Relaxed structures: GaAs0.0625Sb0.9375/In0.25Al0.75As on InP(001)

Each layer is strained to the substrate's lattice, and an alloy is one quasirandom cell.

A superlattice of the two layers (Al17As26Ga24In7Sb22), relaxed in r2SCAN:
96
Lattice="8.3226 0 0 0 8.3226 0 0 0 35.7122" pbc="T T T"
Ga 4.193 4.158 0.838
Ga 8.29 4.157 0.788
Ga 0.048 0.003 0.871
Ga 4.113 0.003 0.883
As 2.077 0.003 2.31
Sb 2.068 4.158 2.332
Sb 6.245 0.002 2.41
Sb 6.255 4.16 2.413
Ga 2.077 1.981 3.809
Ga 2.077 6.342 3.804
Ga 6.246 2.079 3.962
Ga 6.246 6.244 3.959
Sb 0.038 2.062 5.463
Sb 4.125 2.064 5.456
Sb 0.038 6.26 5.459
Sb 4.125 6.258 5.454
Ga 0.007 -0.001 7.044
Ga 4.155 -0.001 7.042
Ga 0.025 4.162 7.021
Ga 4.138 4.162 7.02
Sb 2.079 0 8.61
Sb 6.245 0 8.599
Sb 2.081 4.162 8.616
Sb 6.244 4.162 8.6
Ga 2.077 2.077 10.172
Ga 6.247 2.064 10.191
Ga 2.077 6.245 10.172
Ga 6.247 6.259 10.191
Sb 4.145 2.049 11.746
Sb 4.145 6.273 11.746
Sb 0.019 2.06 11.765
Sb 0.019 6.263 11.764
Ga 0.008 4.162 13.3
Ga 4.155 4.162 13.251
Ga 0.102 0 13.392
Ga 4.067 -0.001 13.383
Sb 2.107 4.163 14.844
Sb 6.219 4.163 14.822
Sb 6.242 -0.001 14.858
As 2.09 8.321 14.879
Ga 2.109 2 16.345
Ga 6.219 2.093 16.395
Ga 6.219 6.23 16.4
Ga 2.109 6.323 16.352
Sb 0.006 2.153 17.891
Sb 0.004 6.171 17.9
Sb 4.162 2.06 17.985
Sb 4.164 6.264 17.994
Al 4.204 0.005 19.625
In 8.267 0.005 19.592
Al 4.174 4.158 19.578
Al 8.304 4.157 19.581
As 2.077 4.159 20.878
As 2.166 0.004 20.961
As 6.238 4.151 21.016
As 6.147 0.011 21.144
Al 6.227 6.221 22.441
In 2.091 2.1 22.49
Al 6.225 2.103 22.484
In 2.092 6.224 22.481
As 8.22 2.084 23.947
As 4.28 6.228 23.931
As 8.203 6.239 23.908
As 4.26 2.093 23.972
Al 4.204 4.178 25.287
Al 8.271 4.178 25.283
Al 4.208 8.304 25.288
Al 8.272 8.306 25.283
As 2.086 4.259 26.555
As 2.079 8.225 26.579
As 6.242 -0.001 26.712
As 6.228 4.163 26.689
Al 2.097 6.225 28.04
Al 6.229 6.227 28.049
In 2.102 2.096 28.053
Al 6.227 2.096 28.051
As 8.31 6.141 29.367
As 4.179 6.239 29.448
As 4.281 2.082 29.542
As 8.21 2.18 29.46
Al 4.217 4.181 30.864
Al 8.263 4.183 30.865
Al 4.216 8.302 30.855
In 8.263 8.298 30.862
As 2.079 4.164 32.093
As 2.182 8.321 32.186
As 6.238 4.183 32.352
As 6.134 8.305 32.407
In 2.099 2.107 33.698
Al 6.222 2.079 33.74
In 2.1 6.217 33.705
Al 6.222 6.246 33.773
As 4.242 2.081 35.209
As 8.243 2.061 35.165
As 4.235 6.241 35.225
As 8.25 6.26 35.18
